Relaxed surfaces of Pt3Si (Pnma)

Miller indices refer to the conventional cell with roughly a = 5.6 Å, b = 7.6 Å, c = 5.6 Å. A slab's termination, or an adsorbate's site, needn't be the most stable one. Unless it was free, the lattice is the bulk crystal's, which may come from another functional.

A (010) slab with CO added as an adsorbate (COPt48Si16), relaxed in r2SCAN with the first 32 atoms held:
66
Lattice="5.6564 5.5397 0 -5.6564 5.5397 0 0 0 28.6376" pbc="T T F"
Pt 1.086 1.612 6.039
Pt -1.742 6.698 6.039
Pt 3.914 6.698 6.039
Pt 1.086 7.151 6.039
Si -0.562 2.747 7.309
Si -3.39 5.562 7.309
Si 2.267 5.562 7.309
Si -0.562 8.287 7.309
Pt -2.883 3.308 7.355
Pt 2.773 3.308 7.355
Pt -0.055 5.001 7.355
Pt -0.055 10.541 7.355
Pt 0.929 1.762 8.95
Pt -1.899 6.547 8.95
Pt 3.757 6.547 8.95
Pt 0.929 7.302 8.95
Pt -1.035 3.782 9.639
Pt -3.863 4.527 9.639
Pt 1.793 4.527 9.639
Pt -1.035 9.322 9.639
Pt -0.043 0.4 11.188
Si 0.47 2.759 11.157
Si -2.358 5.551 11.157
Si 3.298 5.551 11.157
Pt -0.043 5.94 11.188
Pt -2.872 7.909 11.188
Pt 2.785 7.909 11.188
Si 0.47 8.299 11.157
Pt -1.002 3.784 12.724
Pt -3.83 4.525 12.724
Pt 1.826 4.525 12.724
Pt -1.002 9.324 12.724
Pt 1.007 1.753 13.413
Pt -1.819 6.554 13.416
Pt 3.829 6.577 13.431
Pt 1.018 7.287 13.417
Pt 2.868 3.158 14.95
Pt 0.025 5.114 14.947
Si -0.496 2.746 14.979
Pt -2.815 3.233 14.991
Si 2.337 5.522 14.964
Si -3.294 5.567 15.01
Si -0.472 8.325 14.955
Pt 0.071 10.668 14.95
Pt 3.862 6.553 16.45
Pt 1.053 1.73 16.499
Pt -1.776 6.532 16.527
Pt 1.017 7.287 16.462
Pt -0.956 9.328 17.15
Pt -0.918 3.754 17.183
Pt 1.894 4.53 17.177
Pt -3.735 4.492 17.369
Pt -0.013 0.555 18.749
Si 0.549 2.795 18.838
Si 3.341 5.488 18.843
Si -2.143 5.599 18.835
Pt 0.169 6.109 18.805
Pt -2.788 7.808 18.759
Pt 2.904 7.753 18.77
Si 0.584 8.38 18.764
Pt -1.063 3.951 20.098
Pt -1.064 9.448 20.075
Pt 1.757 4.344 20.154
Pt -3.873 4.497 20.153
C -3.822 4.646 22.019
O -3.801 4.717 23.159

A (010) slab with CO added as an adsorbate (COPt48Si16), relaxed in r2SCAN with the first 32 atoms held:
66
Lattice="5.6564 5.5397 0 -5.6564 5.5397 0 0 0 28.6376" pbc="T T F"
Pt 1.086 1.612 6.039
Pt -1.742 6.698 6.039
Pt 3.914 6.698 6.039
Pt 1.086 7.151 6.039
Si -0.562 2.747 7.309
Si -3.39 5.562 7.309
Si 2.267 5.562 7.309
Si -0.562 8.287 7.309
Pt -2.883 3.308 7.355
Pt 2.773 3.308 7.355
Pt -0.055 5.001 7.355
Pt -0.055 10.541 7.355
Pt 0.929 1.762 8.95
Pt -1.899 6.547 8.95
Pt 3.757 6.547 8.95
Pt 0.929 7.302 8.95
Pt -1.035 3.782 9.639
Pt -3.863 4.527 9.639
Pt 1.793 4.527 9.639
Pt -1.035 9.322 9.639
Pt -0.043 0.4 11.188
Si 0.47 2.759 11.157
Si -2.358 5.551 11.157
Si 3.298 5.551 11.157
Pt -0.043 5.94 11.188
Pt -2.872 7.909 11.188
Pt 2.785 7.909 11.188
Si 0.47 8.299 11.157
Pt -1.002 3.784 12.724
Pt -3.83 4.525 12.724
Pt 1.826 4.525 12.724
Pt -1.002 9.324 12.724
Pt 1.013 1.738 13.416
Pt -1.817 6.543 13.423
Pt 3.837 6.566 13.411
Pt 1.01 7.302 13.422
Si -0.479 2.811 14.934
Pt 2.87 3.172 14.944
Pt -2.8 3.126 14.969
Pt 0.079 5.167 14.956
Si -3.321 5.5 14.964
Si 2.398 5.533 14.981
Si -0.472 8.292 14.996
Pt -0.001 10.668 14.959
Pt 0.998 1.773 16.454
Pt -1.816 6.544 16.473
Pt 3.795 6.587 16.608
Pt 0.998 7.343 16.615
Pt -3.849 4.507 17.114
Pt -0.962 3.798 17.163
Pt 1.878 4.557 17.174
Pt -1.017 9.308 17.19
Si 0.725 2.755 18.692
Pt 0.088 0.51 18.788
Si 3.425 5.583 18.782
Pt -0.094 5.785 18.836
Si 0.283 8.078 18.825
Si -2.353 5.119 18.853
Pt -2.692 7.432 18.936
Pt -1.44 3.014 19.753
Pt -4.1 4.108 20.008
Pt 1.844 4.254 20.037
Pt -1.163 9.429 20.076
Pt 2.065 6.949 20.152
C -2.314 2.421 21.44
O -2.243 2.441 22.6
